Relaxed structures from a DFT study of Cd on Ga's site at the extrinsic stacking fault on (0001) in GaN (P63mc)

They can include metastable forms and reference structures, such as a clean host or a free molecule. Learned potentials proposed many of the starting structures, and made any amorphous part.

A guest at one site (CdGa131N132, charge -1), relaxed in r2SCAN:
264
Lattice="9.551 -5.5143 0 0 11.0286 0 0 0 28.5262" pbc="T T T"
N 4.776 -2.757 1.939
N 7.96 -2.758 1.938
N 0 0 1.939
N 3.184 0 1.939
N 6.368 0 1.939
N 1.592 2.757 1.939
N 4.775 2.757 1.938
N 7.959 2.757 1.939
N 0.001 5.514 1.939
N 3.184 5.514 1.939
N 6.368 5.514 1.939
N 1.592 8.272 1.938
Ga 6.368 -3.676 2.583
Ga 1.592 -0.919 2.585
Ga 4.776 -0.919 2.585
Ga 7.96 -0.92 2.583
Ga 0 1.838 2.585
Ga 3.184 1.838 2.585
Ga 6.367 1.838 2.583
Ga 1.592 4.595 2.585
Ga 4.776 4.595 2.583
Ga 7.96 4.595 2.585
Ga 0.001 7.353 2.583
Ga 3.184 7.353 2.583
N 6.369 -3.676 4.526
N 1.592 -0.919 4.53
N 4.776 -0.919 4.529
N 7.96 -0.92 4.526
N 0 1.838 4.53
N 3.184 1.838 4.53
N 6.366 1.838 4.526
N 1.592 4.596 4.529
N 4.775 4.594 4.526
N 7.959 4.595 4.529
N 0.001 7.353 4.526
N 3.183 7.353 4.526
Ga 7.96 -2.757 5.179
Ga 0 0 5.179
Ga 3.184 0 5.179
Ga 6.37 0 5.175
Ga 9.55 0.002 5.175
Ga 1.592 2.757 5.179
Ga 4.776 2.757 5.179
Ga 7.959 2.755 5.175
Ga 3.186 5.516 5.175
Ga 6.365 5.515 5.175
Ga 1.592 8.271 5.179
Ga 4.777 8.269 5.175
N 7.96 -2.757 7.121
N 3.186 -0.001 7.12
N 6.374 0.001 7.115
N 9.548 0.005 7.115
N 1.592 2.76 7.12
N 4.776 2.757 7.121
N 7.957 2.751 7.115
N 3.188 5.519 7.115
N 6.361 5.515 7.115
N 9.549 5.513 7.12
N 1.592 8.271 7.121
N 4.778 8.266 7.115
Ga 1.592 -0.918 7.775
Ga 4.785 -0.925 7.759
Ga 7.963 -0.919 7.774
Ga 0.001 1.838 7.775
Ga 3.183 1.838 7.775
Ga 6.366 1.835 7.774
Ga 9.55 1.841 7.774
Ga 1.592 4.606 7.759
Ga 4.773 4.595 7.774
Ga 7.95 4.59 7.759
Ga 6.369 7.35 7.774
Ga 3.185 7.355 7.774
N 1.592 -0.916 9.714
N 4.802 -0.934 9.687
N 7.969 -0.921 9.718
N 0.003 1.836 9.714
N 3.181 1.836 9.714
N 6.361 1.831 9.718
N 9.548 1.847 9.718
N 1.592 4.625 9.687
N 4.766 4.593 9.718
N 7.934 4.58 9.687
N 6.374 7.345 9.718
N 3.187 7.362 9.718
Ga 4.785 -2.757 10.367
Ga 7.968 -2.762 10.37
Ga 3.208 -0.014 10.352
Ga 6.372 -0.008 10.367
Ga 1.592 2.785 10.352
Ga 4.768 2.752 10.37
Ga 7.95 2.757 10.367
Ga 0.005 5.522 10.367
Ga 3.179 5.522 10.367
Ga 6.363 5.506 10.367
Ga 9.527 5.5 10.352
Ga 1.592 8.281 10.37
N 3.365 -0.105 12.242
N 1.592 2.966 12.242
N 9.371 5.41 12.242
N 7.964 -2.76 12.319
N 6.401 -0.011 12.316
N 9.544 0.034 12.316
N 7.934 2.733 12.316
N 4.772 2.755 12.319
N 3.192 5.549 12.316
N 6.334 5.504 12.316
N 4.802 8.248 12.316
N 1.592 8.276 12.319
Ga 3.207 -1.853 12.951
Ga 6.374 -1.842 12.957
Cd 1.592 0.919 12.967
Ga 4.8 0.906 12.951
Ga 7.96 0.919 12.963
Ga -0.001 3.704 12.951
Ga 3.185 3.704 12.951
Ga 6.362 3.673 12.957
Ga 9.528 3.661 12.951
Ga 1.592 6.44 12.957
Ga 4.776 6.433 12.963
Ga 7.935 6.42 12.951
N 7.956 -4.592 14.92
N 6.365 -1.837 14.919
N 9.547 -1.837 14.92
N 4.779 0.923 14.92
N 7.96 0.919 14.924
N 3.189 3.677 14.92
N 6.37 3.678 14.919
N 1.592 6.43 14.919
N 4.776 6.433 14.924
N 0.002 9.186 14.92
N 3.182 9.186 14.92
N 1.592 0.919 15.152
Ga 6.368 -3.674 15.556
Ga 9.547 -3.674 15.587
Ga 4.77 -0.916 15.55
Ga 7.958 -0.92 15.556
Ga 3.189 1.841 15.587
Ga 6.368 1.84 15.556
Ga 1.592 4.588 15.55
Ga 4.777 4.594 15.556
Ga 7.965 4.599 15.55
Ga 0.002 7.351 15.556
Ga 3.182 7.351 15.556
Ga 1.592 10.104 15.587
N 6.363 -3.672 17.519
N 4.773 -0.917 17.516
N 7.954 -0.918 17.519
N 6.372 1.842 17.519
N 1.592 4.592 17.516
N 4.781 4.597 17.519
N 7.962 4.597 17.516
N 0.002 7.347 17.519
N 3.183 7.347 17.519
N 9.531 -3.665 17.557
N 3.204 1.849 17.557
N 1.592 10.087 17.557
Ga 7.948 -2.751 18.168
Ga 0.004 0.002 18.158
Ga 3.181 0.002 18.158
Ga 6.364 0.004 18.151
Ga 9.55 -0.005 18.151
Ga 1.592 2.753 18.158
Ga 4.787 2.763 18.168
Ga 7.964 2.758 18.151
Ga 3.185 5.509 18.151
Ga 6.371 5.518 18.151
Ga 1.592 8.259 18.168
Ga 4.771 8.273 18.151
N 7.953 -2.753 20.124
N -0.001 -0.001 20.118
N 3.185 -0.001 20.118
N 6.366 0.002 20.111
N 1.592 2.758 20.118
N 4.783 2.761 20.124
N 7.962 2.757 20.111
N -0.001 5.512 20.111
N 3.185 5.512 20.111
N 6.369 5.516 20.111
N 1.592 8.263 20.124
N 4.774 8.271 20.111
Ga 9.549 -3.675 20.744
Ga 4.776 -0.919 20.745
Ga 7.957 -0.916 20.747
Ga 3.186 1.839 20.744
Ga 6.371 1.838 20.747
Ga 9.55 1.835 20.747
Ga 1.592 4.595 20.745
Ga 4.778 4.598 20.747
Ga 7.96 4.595 20.745
Ga 3.185 7.349 20.747
Ga 6.364 7.353 20.747
Ga 1.592 10.107 20.744
N 1.592 -0.92 22.701
N 4.777 -0.92 22.701
N 7.959 -0.918 22.702
N 0 1.838 22.701
N 3.185 1.838 22.701
N 6.369 1.837 22.702
N 1.592 4.596 22.701
N 4.776 4.597 22.702
N 7.958 4.595 22.701
N -0.001 7.351 22.702
N 3.185 7.351 22.702
N 6.366 7.352 22.702
Ga 4.776 -2.757 23.337
Ga 7.959 -2.757 23.335
Ga 0 0 23.334
Ga 3.184 0 23.334
Ga 6.367 0 23.337
Ga 1.592 2.757 23.334
Ga 4.776 2.757 23.335
Ga 7.96 2.757 23.337
Ga 0 5.514 23.337
Ga 3.184 5.514 23.337
Ga 6.368 5.514 23.337
Ga 1.592 8.271 23.335
N 4.776 -2.757 25.29
N 7.959 -2.757 25.288
N 0 0 25.288
N 3.184 0 25.288
N 6.367 0 25.29
N 1.592 2.757 25.288
N 4.776 2.757 25.288
N 7.96 2.757 25.29
N 0 5.514 25.29
N 3.184 5.514 25.29
N 6.368 5.514 25.29
N 1.592 8.271 25.288
Ga 6.368 -3.676 25.927
Ga 1.592 -0.919 25.925
Ga 4.775 -0.919 25.927
Ga 7.959 -0.919 25.927
Ga 0 1.838 25.925
Ga 3.184 1.838 25.925
Ga 6.368 1.838 25.927
Ga 1.592 4.595 25.927
Ga 4.776 4.595 25.927
Ga 7.96 4.595 25.927
Ga 0.001 7.352 25.927
Ga 3.184 7.352 25.927
N 6.368 -3.676 27.877
N 1.592 -0.919 27.876
N 4.776 -0.919 27.877
N 7.96 -0.919 27.877
N 0.001 1.838 27.876
N 3.184 1.838 27.876
N 6.368 1.838 27.877
N 1.592 4.595 27.877
N 4.776 4.595 27.877
N 7.96 4.595 27.877
N 0 7.352 27.877
N 3.184 7.352 27.877
Ga 4.776 -2.757 28.518
Ga 7.96 -2.758 28.517
Ga 0 0 28.518
Ga 3.184 0 28.518
Ga 6.367 0 28.518
Ga 1.592 2.757 28.518
Ga 4.775 2.757 28.517
Ga 7.959 2.757 28.518
Ga 0 5.514 28.518
Ga 3.184 5.514 28.518
Ga 6.368 5.514 28.518
Ga 1.592 8.272 28.517

A guest at one site (CdGa131N132, charge -1), relaxed in r2SCAN:
264
Lattice="9.551 -5.5143 0 0 11.0286 0 0 0 28.5262" pbc="T T T"
N 4.776 -2.757 1.943
N 7.96 -2.758 1.943
N 0.001 0 1.942
N 3.184 0 1.942
N 6.368 0 1.942
N 1.593 2.757 1.942
N 4.776 2.757 1.942
N 7.96 2.757 1.943
N 0.001 5.514 1.943
N 3.184 5.514 1.942
N 6.368 5.514 1.943
N 1.593 8.271 1.943
Ga 6.368 -3.677 2.584
Ga 1.593 -0.919 2.584
Ga 4.776 -0.919 2.584
Ga 7.96 -0.92 2.584
Ga 0.001 1.837 2.584
Ga 3.184 1.838 2.584
Ga 6.368 1.837 2.584
Ga 1.593 4.595 2.584
Ga 4.776 4.595 2.584
Ga 7.96 4.595 2.584
Ga 0.001 7.352 2.584
Ga 3.184 7.352 2.584
N 6.368 -3.677 4.531
N 1.592 -0.919 4.532
N 4.776 -0.919 4.532
N 7.96 -0.92 4.532
N 0.001 1.837 4.532
N 3.184 1.838 4.531
N 6.368 1.837 4.532
N 1.593 4.595 4.532
N 4.776 4.595 4.532
N 7.96 4.595 4.532
N 0.001 7.352 4.531
N 3.184 7.352 4.532
Ga 4.777 -2.757 5.176
Ga 7.96 -2.758 5.176
Ga 0 -0.001 5.177
Ga 3.184 0 5.177
Ga 6.368 -0.001 5.177
Ga 1.593 2.757 5.177
Ga 4.776 2.757 5.177
Ga 7.96 2.756 5.176
Ga 0.001 5.514 5.176
Ga 3.184 5.514 5.177
Ga 6.368 5.514 5.176
Ga 1.592 8.271 5.176
N 4.778 -2.757 7.121
N 7.96 -2.759 7.121
N 3.184 0 7.121
N 6.37 -0.001 7.122
N 1.593 2.757 7.121
N 4.776 2.757 7.121
N 7.96 2.755 7.121
N 0.002 5.515 7.121
N 3.184 5.516 7.122
N 6.367 5.515 7.121
N 1.591 8.272 7.121
N -0.001 11.027 7.122
Ga 6.368 -3.677 7.774
Ga 1.593 -0.919 7.77
Ga 4.776 -0.919 7.77
Ga 7.964 -0.922 7.768
Ga 0.001 1.838 7.77
Ga 3.184 1.838 7.771
Ga 6.368 1.838 7.77
Ga 1.593 4.595 7.77
Ga 4.776 4.595 7.77
Ga 7.956 4.593 7.768
Ga 0.001 7.352 7.774
Ga 3.184 7.356 7.768
N 6.368 -3.677 9.719
N 1.592 -0.918 9.711
N 4.777 -0.918 9.711
N 7.97 -0.925 9.708
N 0.001 1.836 9.711
N 3.184 1.838 9.713
N 6.367 1.836 9.711
N 1.594 4.595 9.711
N 4.775 4.595 9.711
N 7.95 4.589 9.708
N 0.001 7.352 9.719
N 3.184 7.364 9.708
Ga 4.777 -2.753 10.367
Ga 7.964 -2.76 10.367
Ga 3.184 0 10.365
Ga 6.378 -0.006 10.35
Ga 1.593 2.756 10.365
Ga 4.776 2.756 10.365
Ga 7.956 2.754 10.367
Ga 0.005 5.512 10.367
Ga 3.184 5.525 10.35
Ga 6.364 5.512 10.367
Ga 9.542 5.508 10.351
Ga 1.592 8.276 10.367
N 7.967 -2.764 12.313
N 4.779 -2.748 12.313
N 3.184 0.003 12.307
N 6.393 -0.015 12.28
N 7.953 2.75 12.313
N 1.595 2.755 12.307
N 4.774 2.755 12.307
N 0.01 5.511 12.313
N 3.184 5.543 12.28
N 6.359 5.511 12.313
N 9.526 5.499 12.28
N 1.59 8.28 12.313
Ga 1.569 0.905 12.947
Ga 4.8 0.905 12.947
Ga 3.184 3.703 12.947
Ga 3.184 -1.828 12.966
Ga 6.378 -1.838 12.963
Ga 7.965 0.91 12.963
Ga 0.009 3.671 12.966
Ga 6.359 3.671 12.966
Ga 9.542 3.676 12.963
Ga 1.598 6.441 12.963
Ga 4.771 6.441 12.963
Ga 7.955 6.424 12.963
N 1.412 0.815 14.837
N 4.956 0.815 14.837
N 3.184 3.884 14.837
N 6.394 -1.862 14.912
N 3.184 -1.833 14.916
N 7.994 0.908 14.912
N 0.005 3.673 14.916
N 6.363 3.673 14.916
N 9.525 3.652 14.912
N 7.926 6.422 14.912
N 1.585 6.467 14.912
N 4.784 6.468 14.912
Ga 9.527 -3.69 15.547
Ga 4.8 -0.934 15.547
Ga 6.392 1.824 15.547
Ga 1.592 4.623 15.547
Ga 4.777 4.623 15.547
Ga 1.569 10.095 15.547
Ga 6.368 -3.677 15.558
Ga 7.966 -0.923 15.553
Cd 3.184 1.838 15.565
Ga 7.954 4.591 15.553
Ga 0.001 7.352 15.558
Ga 3.184 7.359 15.553
N 6.368 -3.677 17.519
N 9.548 -3.674 17.515
N 4.776 -0.924 17.515
N 7.958 -0.918 17.515
N 6.372 1.84 17.515
N 1.589 4.597 17.515
N 4.78 4.597 17.515
N 7.962 4.596 17.515
N 3.184 7.35 17.515
N 0.001 7.352 17.519
N 1.593 10.105 17.515
N 3.184 1.838 17.754
Ga 0.006 0.003 18.15
Ga 6.363 0.002 18.15
Ga 3.184 5.508 18.15
Ga 4.776 -2.758 18.152
Ga 7.96 -2.757 18.152
Ga 3.184 -0.009 18.182
Ga 1.585 2.761 18.182
Ga 4.783 2.761 18.182
Ga 7.96 2.757 18.152
Ga 0 5.514 18.152
Ga 6.368 5.514 18.152
Ga 1.593 8.271 18.152
N 7.957 -2.757 20.113
N 0.002 0 20.113
N 3.184 -0.024 20.148
N 6.367 0 20.113
N 9.549 0.002 20.113
N 1.572 2.769 20.148
N 4.797 2.769 20.148
N 7.963 2.758 20.113
N 3.184 5.512 20.113
N 6.37 5.516 20.113
N 1.592 8.268 20.113
N 4.777 8.268 20.113
Ga 6.368 -3.677 20.744
Ga 7.959 -0.919 20.743
Ga 3.184 1.838 20.721
Ga 7.961 4.595 20.743
Ga 0.001 7.352 20.744
Ga 3.184 7.351 20.743
Ga 9.545 -3.677 20.755
Ga 4.78 -0.925 20.755
Ga 6.375 1.837 20.755
Ga 1.589 4.601 20.755
Ga 4.779 4.601 20.755
Ga 1.589 10.103 20.755
N 6.368 -3.677 22.703
N 9.547 -3.679 22.712
N 4.781 -0.922 22.712
N 7.961 -0.92 22.703
N 3.184 1.838 22.696
N 6.373 1.835 22.712
N 1.593 4.6 22.712
N 4.776 4.6 22.712
N 7.959 4.594 22.703
N 0.001 7.352 22.703
N 3.184 7.353 22.703
N 1.588 10.106 22.712
Ga 7.958 -2.757 23.338
Ga 3.184 0.002 23.33
Ga 6.37 -0.002 23.341
Ga 1.594 2.756 23.33
Ga 4.774 2.756 23.33
Ga 7.961 2.757 23.338
Ga -0.001 5.515 23.338
Ga 3.184 5.517 23.341
Ga 6.369 5.515 23.338
Ga 9.549 5.512 23.341
Ga 1.592 8.269 23.338
Ga 4.776 8.269 23.338
N 7.959 -2.757 25.294
N 0 -0.001 25.296
N 3.184 -0.001 25.29
N 6.369 -0.001 25.295
N 1.592 2.757 25.29
N 4.776 2.757 25.29
N 7.961 2.757 25.294
N -0.001 5.514 25.294
N 3.184 5.515 25.295
N 6.369 5.514 25.294
N 1.593 8.27 25.294
N 4.776 8.27 25.294
Ga 6.368 -3.677 25.929
Ga 1.593 -0.919 25.926
Ga 4.775 -0.919 25.926
Ga 7.96 -0.919 25.93
Ga 0.001 1.838 25.926
Ga 3.184 1.838 25.924
Ga 6.367 1.838 25.926
Ga 1.592 4.594 25.926
Ga 4.777 4.594 25.926
Ga 7.96 4.595 25.93
Ga 0.001 7.352 25.929
Ga 3.184 7.352 25.93
N 6.368 -3.677 27.882
N 1.593 -0.92 27.88
N 4.776 -0.92 27.88
N 7.96 -0.92 27.882
N 0.001 1.838 27.88
N 3.184 1.838 27.879
N 6.368 1.838 27.88
N 1.592 4.595 27.88
N 4.776 4.595 27.88
N 7.96 4.595 27.882
N 0.001 7.352 27.882
N 3.184 7.352 27.882
Ga 4.776 -2.757 28.519
Ga 7.96 -2.758 28.519
Ga 0.001 0 28.518
Ga 3.184 0 28.518
Ga 6.368 0 28.518
Ga 1.593 2.757 28.518
Ga 4.776 2.757 28.518
Ga 7.959 2.756 28.519
Ga 0.001 5.514 28.519
Ga 3.184 5.513 28.518
Ga 6.368 5.514 28.519
Ga 1.593 8.271 28.519

A guest at one site (CdGa131N132, charge -1), relaxed in r2SCAN:
264
Lattice="9.551 -5.5143 0 0 11.0286 0 0 0 28.5262" pbc="T T T"
N 9.55 -5.515 1.937
N 4.774 -2.757 1.932
N 7.959 -2.757 1.936
N 3.182 -0.001 1.936
N 6.366 0 1.934
N 9.55 -0.001 1.932
N 1.59 2.757 1.936
N 4.775 2.757 1.932
N 7.958 2.757 1.936
N 3.183 5.514 1.934
N 6.367 5.513 1.936
N 1.591 8.272 1.936
Ga 6.365 -3.676 2.581
Ga 1.59 -0.919 2.588
Ga 4.776 -0.92 2.583
Ga 7.959 -0.918 2.583
Ga -0.001 1.837 2.588
Ga 3.184 1.839 2.581
Ga 6.365 1.838 2.583
Ga 1.591 4.596 2.583
Ga 4.774 4.594 2.583
Ga 7.959 4.596 2.588
Ga -0.001 7.351 2.581
Ga 3.184 7.352 2.583
N 6.363 -3.674 4.521
N 1.591 -0.919 4.53
N 4.778 -0.921 4.524
N 7.959 -0.916 4.524
N 0 1.838 4.53
N 3.187 1.84 4.521
N 6.364 1.837 4.524
N 1.591 4.599 4.524
N 4.772 4.593 4.524
N 7.959 4.595 4.53
N 0 7.348 4.521
N 3.186 7.351 4.524
Ga 4.774 -2.757 5.181
Ga 7.954 -2.754 5.172
Ga 0 0 5.194
Ga 3.188 0.003 5.172
Ga 6.367 0 5.18
Ga 1.596 2.76 5.172
Ga 4.776 2.758 5.182
Ga 7.959 2.751 5.172
Ga 0 5.513 5.182
Ga 3.183 5.514 5.18
Ga 6.362 5.517 5.172
Ga 1.591 8.266 5.172
N 4.772 -2.755 7.125
N 7.945 -2.749 7.105
N 0 0 7.139
N 3.198 0.008 7.105
N 6.368 0 7.12
N 7.959 2.741 7.105
N 1.606 2.766 7.105
N 4.779 2.76 7.125
N 0 5.51 7.125
N 3.184 5.514 7.12
N 6.353 5.523 7.105
N 1.592 8.255 7.105
Ga 6.368 -3.676 7.771
Ga 1.615 -0.932 7.762
Ga 4.777 -0.917 7.778
Ga 7.957 -0.919 7.778
Ga 3.183 1.838 7.771
Ga 6.369 1.836 7.778
Ga 0 1.865 7.762
Ga 1.595 4.596 7.778
Ga 4.774 4.598 7.778
Ga 7.936 4.582 7.762
Ga 0 7.353 7.771
Ga 3.183 7.35 7.778
N 1.778 -1.025 9.649
N 0.001 2.052 9.649
N 7.775 4.489 9.649
N 6.371 -3.677 9.721
N 4.811 -0.926 9.724
N 7.949 -0.886 9.724
N 3.182 1.837 9.721
N 6.345 1.813 9.724
N 1.603 4.629 9.724
N 4.742 4.589 9.724
N 3.208 7.327 9.724
N 0.001 7.356 9.721
Ga 4.78 -2.759 10.357
Ga 7.957 -2.731 10.356
Cd 0.001 0 10.382
Ga 3.209 -0.01 10.356
Ga 6.368 0 10.371
Ga 7.939 2.742 10.356
Ga 1.595 2.784 10.356
Ga 4.773 2.756 10.357
Ga 0.001 5.519 10.357
Ga 3.184 5.515 10.371
Ga 6.344 5.504 10.356
Ga 1.614 8.256 10.356
N 4.773 -2.755 12.321
N 7.954 -2.756 12.325
N 3.188 0.005 12.325
N 6.368 0.001 12.332
N 1.599 2.758 12.325
N 4.78 2.759 12.321
N 7.963 2.753 12.325
N 0.001 5.511 12.321
N 3.185 5.515 12.332
N 6.365 5.52 12.325
N 1.59 8.267 12.325
N 0.001 0.001 12.564
Ga 7.954 -4.591 12.995
Ga 3.178 -1.834 12.954
Ga 6.366 -1.839 12.961
Ga 1.599 0.923 12.995
Ga 4.777 0.922 12.961
Ga 7.963 0.918 12.961
Ga 0.001 3.67 12.954
Ga 3.187 3.675 12.961
Ga 6.374 3.68 12.954
Ga 1.59 6.432 12.961
Ga 4.776 6.437 12.961
Ga 0.001 9.184 12.995
N 3.181 -1.836 14.92
N 6.362 -1.836 14.924
N 4.78 0.924 14.924
N 7.962 0.913 14.924
N 0.001 3.672 14.92
N 3.19 3.678 14.924
N 6.372 3.679 14.92
N 1.591 6.428 14.924
N 4.772 6.438 14.924
N 7.939 -4.583 14.964
N 1.613 0.931 14.964
N 0.001 9.167 14.964
Ga 6.356 -3.669 15.573
Ga 1.589 -0.917 15.563
Ga 4.772 -0.915 15.553
Ga 7.959 -0.925 15.553
Ga 0.001 1.834 15.563
Ga 3.196 1.845 15.573
Ga 6.373 1.84 15.553
Ga 1.593 4.59 15.553
Ga 4.781 4.599 15.553
Ga 7.963 4.598 15.563
Ga 0.001 7.339 15.573
Ga 3.179 7.355 15.553
N 6.359 -3.672 17.531
N 1.593 -0.92 17.526
N 4.773 -0.917 17.516
N 7.958 -0.922 17.516
N 0 1.839 17.526
N 3.192 1.843 17.531
N 6.37 1.839 17.516
N 1.592 4.592 17.516
N 4.777 4.597 17.516
N 7.958 4.594 17.526
N 0 7.343 17.531
N 3.181 7.353 17.516
Ga 6.367 0 18.15
Ga 3.183 5.514 18.15
Ga 4.769 -2.754 18.157
Ga 7.957 -2.758 18.156
Ga 0 0 18.156
Ga 3.184 0.002 18.156
Ga 1.593 2.756 18.156
Ga 4.782 2.761 18.157
Ga 7.961 2.756 18.156
Ga 0 5.507 18.157
Ga 6.367 5.516 18.156
Ga 1.59 8.27 18.156
N 4.772 -2.756 20.111
N 7.958 -2.757 20.111
N -0.001 -0.001 20.112
N 3.183 0 20.111
N 6.367 -0.001 20.107
N 1.592 2.757 20.111
N 4.777 2.758 20.111
N 7.959 2.756 20.111
N -0.001 5.511 20.111
N 3.183 5.514 20.107
N 6.366 5.514 20.111
N 1.591 8.27 20.111
Ga 6.365 -3.676 20.743
Ga 1.591 -0.92 20.744
Ga 4.775 -0.918 20.745
Ga 7.957 -0.92 20.745
Ga -0.001 1.838 20.744
Ga 3.184 1.838 20.743
Ga 6.368 1.837 20.745
Ga 1.592 4.594 20.745
Ga 4.775 4.596 20.745
Ga 7.958 4.595 20.744
Ga -0.001 7.35 20.743
Ga 3.182 7.351 20.745
N 9.55 -3.677 22.697
N 4.775 -0.919 22.697
N 7.958 -0.92 22.697
N 3.183 1.838 22.696
N 6.366 1.837 22.697
N 9.55 1.837 22.696
N 1.591 4.595 22.697
N 4.774 4.595 22.697
N 7.958 4.595 22.697
N 3.182 7.351 22.697
N 6.366 7.352 22.696
N 1.591 10.109 22.697
Ga 7.958 -2.758 23.334
Ga 3.182 0 23.334
Ga 6.366 -0.001 23.335
Ga 9.55 -0.001 23.334
Ga 1.591 2.756 23.334
Ga 4.774 2.757 23.334
Ga 7.958 2.756 23.334
Ga 3.182 5.514 23.335
Ga 6.366 5.514 23.334
Ga 9.55 5.514 23.334
Ga 1.59 8.271 23.334
Ga 4.774 8.271 23.334
N 7.958 -2.758 25.284
N 3.182 -0.001 25.284
N 6.366 -0.001 25.284
N 9.55 -0.001 25.284
N 1.59 2.756 25.284
N 4.774 2.756 25.284
N 7.958 2.757 25.284
N 3.182 5.514 25.284
N 6.366 5.514 25.284
N 9.55 5.514 25.284
N 1.59 8.271 25.284
N 4.774 8.271 25.284
Ga 9.55 -3.677 25.926
Ga 4.774 -0.919 25.925
Ga 7.958 -0.92 25.925
Ga 3.182 1.837 25.926
Ga 6.366 1.838 25.925
Ga 9.55 1.838 25.926
Ga 1.59 4.594 25.925
Ga 4.774 4.595 25.925
Ga 7.958 4.595 25.926
Ga 3.182 7.352 25.925
Ga 6.366 7.352 25.926
Ga 1.59 10.109 25.926
N 9.55 -3.677 27.873
N 4.774 -0.919 27.872
N 7.958 -0.92 27.872
N 3.182 1.837 27.873
N 6.367 1.838 27.872
N 9.55 1.838 27.873
N 1.591 4.594 27.872
N 4.775 4.595 27.872
N 7.958 4.595 27.873
N 3.182 7.352 27.872
N 6.366 7.352 27.873
N 1.59 10.109 27.873
Ga 7.958 -2.758 28.518
Ga 3.182 -0.001 28.518
Ga 6.366 0 28.516
Ga 9.55 -0.001 28.516
Ga 1.59 2.757 28.518
Ga 4.775 2.757 28.516
Ga 7.958 2.757 28.518
Ga 3.182 5.514 28.516
Ga 6.366 5.513 28.518
Ga 9.55 5.514 28.519
Ga 1.591 8.271 28.518
Ga 4.774 8.271 28.516
